Relaxed structures from a DFT study of the aqueous cleavage of the Si-H bond of SiH(SiH3)2-H (a cluster model of silicon) by acid hydrolysis with H3O⁺; 3 further explicit waters

They can include metastable forms and fragments. Learned potentials proposed many of the starting structures.

The reactants' complex (17 H, 4 O and 3 Si atoms, charge +1, singlet), relaxed in B3LYP-D4 in a continuum of water:
24
pbc="F F F"
Si -1.654 -2.166 0.067
Si -0.36 -1.071 1.692
Si 1.93 -1.411 1.306
H -0.71 -1.606 3.037
O -0.027 1.782 -1.286
O -2.459 1.379 -0.532
O 1.54 2.217 0.713
O 0.823 -0.222 -2.657
H -3.106 -1.95 0.303
H -1.314 -1.677 -1.292
H -1.385 -3.628 0.12
H -0.667 0.385 1.689
H 2.252 -2.854 1.463
H 2.293 -1.004 -0.077
H 2.764 -0.636 2.263
H -0.984 1.614 -0.968
H 0.314 0.968 -1.804
H 0.577 1.948 -0.479
H -2.548 1.385 0.435
H -3.049 2.085 -0.843
H 1.076 2.182 1.565
H 1.934 3.104 0.677
H 1.503 0.064 -3.289
H 1.258 -0.891 -2.104

The products' complex (17 H, 4 O and 3 Si atoms, charge +1, singlet), relaxed in B3LYP-D4 in a continuum of water:
24
pbc="F F F"
Si 0.522 -2.499 1.478
Si -0.868 -1.675 -0.234
Si -0.212 -2.444 -2.354
H 1.69 0.811 1.016
O 0.439 1.725 -1.692
O -0.794 0.003 -0.305
O -1.027 1.687 1.77
O 0.205 3.471 0.064
H 0.275 -3.955 1.656
H 0.238 -1.805 2.763
H 1.954 -2.297 1.137
H -2.273 -2.086 0.046
H 1.177 -1.999 -2.645
H -0.255 -3.929 -2.371
H -1.113 -1.921 -3.414
H -1.923 1.876 2.093
H 1.377 1.491 -1.81
H 0.378 2.53 -0.993
H -0.941 0.546 0.517
H -0.027 0.939 -1.211
H -0.394 4.193 -0.187
H -0.517 1.44 2.559
H -0.27 2.953 0.76
H 2.359 0.943 1.354
